Relaxed point defects in Zr8C4O3 (C2/m)

Each is one defect in a periodic cell, named by the atoms that it adds and removes. Nearby atoms may have rearranged, and its site needn't be the most stable one. Unless it was free, the lattice is the bulk crystal's, which may come from another functional.

One interstitial C atom (C21O15Zr40), relaxed in r2SCAN with the lattice free:
76
Lattice="0.0036 9.3412 0.0001 -4.6219 4.6689 9.3164 13.9394 0.0053 -4.6756" pbc="T T T"
Zr 9.36 4.714 -2.456
O 9.309 2.378 -2.409
Zr 11.622 2.458 -2.378
C 11.63 4.712 -2.394
Zr 11.63 6.966 -2.367
O 9.321 7.053 -2.381
O 11.62 9.382 -2.4
Zr 9.248 9.378 -2.321
C 2.334 2.373 -0.055
Zr 4.658 2.449 -0.052
C 6.97 2.371 -0.068
Zr 2.375 4.709 -0.086
C 4.67 4.709 -0.058
Zr 6.941 4.712 -0.058
Zr 4.671 6.969 -0.054
C 6.992 7.047 -0.051
C 11.643 7.048 -0.059
Zr 7.037 9.38 -0.066
C 9.319 9.378 -0.072
Zr 11.603 9.381 -0.059
Zr 9.315 2.31 -0.025
C 2.358 7.045 -0.039
Zr 9.318 7.107 -0.041
Zr 2.281 9.379 -0.039
O 2.284 4.706 2.242
Zr 4.713 4.708 2.196
Zr 0.079 9.376 2.218
Zr 9.391 9.447 2.208
Zr 2.346 2.273 2.287
O 0.021 2.407 2.251
O 4.651 2.368 2.273
C 6.986 4.711 2.277
Zr 9.274 4.676 2.348
Zr 6.992 6.949 2.265
O 0.035 6.996 2.279
Zr 2.358 7.14 2.292
O 4.681 7.051 2.263
O 9.304 7.091 2.307
C 2.344 9.377 2.279
O 7.018 9.366 2.297
C 9.323 11.714 2.274
Zr 7.047 11.798 2.265
Zr -0.068 4.708 2.366
Zr 4.609 9.383 2.353
Zr 9.332 11.772 4.547
C -2.28 2.364 4.596
Zr -2.258 4.707 4.606
C 0.027 4.707 4.622
Zr 2.318 4.707 4.607
Zr 7.056 4.71 4.599
C 9.325 4.714 4.601
Zr 0.031 6.974 4.617
C 2.353 7.042 4.601
C 7.001 7.048 4.606
Zr 9.326 6.977 4.59
Zr 4.673 7.118 4.591
Zr 2.393 9.38 4.613
C 4.672 9.382 4.607
Zr 6.971 9.383 4.637
Zr 4.674 11.645 4.596
C 2.358 11.715 4.602
C 6.987 11.721 4.622
Zr 0.038 11.778 4.609
Zr 0.104 4.705 6.858
C 2.365 4.708 6.931
O 0.025 7.034 6.949
Zr 2.362 6.953 6.926
Zr -2.293 7.118 6.923
C -2.286 9.378 6.944
O 2.367 9.38 6.935
Zr -2.338 11.655 6.921
O 0.056 11.719 6.94
Zr 2.373 11.806 6.933
O -2.257 4.709 6.96
Zr -0.005 9.377 7.006
O -4.605 9.369 9.287
